Relaxed structures: Im-3m Mo(100) on P42/mnm IrO2(110)

2 cells of Mo(100) on 1 of IrO2(110), with [001] along [001]; the film is strained by +0.4% and +0.3% in the plane and −0.1% along its normal. The learned potential PET-MAD placed the film on the substrate, for up to three pairs of terminations. DFT then relaxed up to 6 Å on each side of the interface, with the rest of the substrate held and the rest of the film rigid, and the same atoms of each slab alone.

The interface (Ir8Mo16O16), relaxed in r2SCAN+rVV10:
40
Lattice="3.1588 0 0 0 6.3217 0 0 0 38.4" pbc="T T F"
O 3.158 0.019 7.386
Ir 1.58 0.017 8.534
O 1.579 1.975 8.499
O 1.58 4.38 8.494
Ir 0 3.179 8.619
O 3.158 0.012 9.785
O 3.158 3.142 10.536
O 1.579 1.211 11.731
Ir 1.579 3.159 11.734
O 1.58 5.105 11.723
Ir 0 6.32 11.729
O 0 3.161 12.954
O 0 0 13.697
Ir 1.577 0.005 14.904
O 1.575 1.951 14.897
Ir 3.154 3.161 14.909
O 1.575 4.377 14.933
O 3.154 0.026 16.117
O 3.146 3.058 16.89
O 1.564 5.164 18.017
Ir 3.142 0.046 18.136
Ir 1.566 3.207 18.095
O 1.563 1.255 18.206
O 3.145 3.467 19.553
Mo 1.557 5.039 20.122
Mo 1.554 1.188 20.262
Mo 3.131 3.058 21.734
Mo 3.13 6.242 21.913
Mo 1.547 4.621 23.331
Mo 1.547 1.54 23.379
Mo 3.125 3.072 24.906
Mo 3.124 6.221 24.934
Mo 1.544 1.493 26.504
Mo 1.544 4.654 26.504
Mo 3.125 3.074 28.032
Mo 3.125 6.235 28.032
Mo 1.547 1.493 29.689
Mo 1.547 4.654 29.689
Mo 3.133 3.079 31.033
Mo 3.133 6.239 31.033

The strained slab of Im-3m Mo(100) alone (Mo16), relaxed in r2SCAN+rVV10:
16
Lattice="3.1588 0 0 0 6.3217 0 0 0 24" pbc="T T F"
Mo 1.441 1.571 6.683
Mo 1.441 4.732 6.683
Mo 3.015 3.149 8.045
Mo 3.015 6.31 8.045
Mo 1.436 1.569 9.691
Mo 1.436 4.73 9.691
Mo 3.014 3.149 11.19
Mo 3.014 6.31 11.19
Mo 1.434 1.569 12.797
Mo 1.434 4.73 12.797
Mo 3.016 3.151 14.325
Mo 3.016 6.311 14.325
Mo 1.437 1.569 15.982
Mo 1.437 4.73 15.982
Mo 3.023 3.155 17.326
Mo 3.023 6.316 17.326
